Relaxed crystal structures

Li2TaB4 (P6/mmm), relaxed in r2SCAN:
{"group": "P6/mmm", "cell": {"a": 3.025, "c": 9.762}, "sites": [["Ta", "1a", 0, 0, 0], ["B", "4h", "1/3", "2/3", 0.1726], ["Li", "2e", 0, 0, 0.3289]]}

Mg2TaB4 (P6/mmm), relaxed in r2SCAN:
{"group": "P6/mmm", "cell": {"a": 3.055, "c": 9.794}, "sites": [["Ta", "1a", 0, 0, 0], ["B", "4h", "1/3", "2/3", 0.1739], ["Mg", "2e", 0, 0, 0.3522]]}

Li2TaB4H2 (P6/mmm), relaxed in r2SCAN:
{"group": "P6/mmm", "cell": {"a": 3.005, "c": 9.48}, "sites": [["Ta", "1a", 0, 0, 0], ["B", "4h", "1/3", "2/3", 0.1773], ["Li", "2e", 0, 0, 0.3603], ["H", "2d", "1/3", "2/3", 0.5]]}

NaPt3B2 (P6/mmm), relaxed in r2SCAN:
{"group": "P6/mmm", "cell": {"a": 5.936, "c": 2.758}, "sites": [["Na", "1a", 0, 0, 0], ["Pt", "3g", 0.5, 0, 0.5], ["B", "2c", "1/3", "2/3", 0]]}

KPt3B2 (P6/mmm), relaxed in r2SCAN:
{"group": "P6/mmm", "cell": {"a": 6.077, "c": 2.746}, "sites": [["K", "1a", 0, 0, 0], ["Pt", "3g", 0.5, 0, 0.5], ["B", "2c", "1/3", "2/3", 0]]}

BaPt3B2 (P6/mmm), relaxed in r2SCAN:
{"group": "P6/mmm", "cell": {"a": 5.666, "c": 3.266}, "sites": [["Ba", "1a", 0, 0, 0], ["Pt", "3g", 0.5, 0, 0.5], ["B", "2c", "1/3", "2/3", 0]]}

RbPt3B2 (P6/mmm), relaxed in PBE:
{"group": "P6/mmm", "cell": {"a": 6.183, "c": 2.781}, "sites": [["Rb", "1a", 0, 0, 0], ["Pt", "3g", 0.5, 0, 0.5], ["B", "2c", "1/3", "2/3", 0]]}

RbPt3B2 (P6/mmm), relaxed in r2SCAN:
{"group": "P6/mmm", "cell": {"a": 6.145, "c": 2.768}, "sites": [["Rb", "1a", 0, 0, 0], ["Pt", "3g", 0.5, 0, 0.5], ["B", "2c", "1/3", "2/3", 0]]}
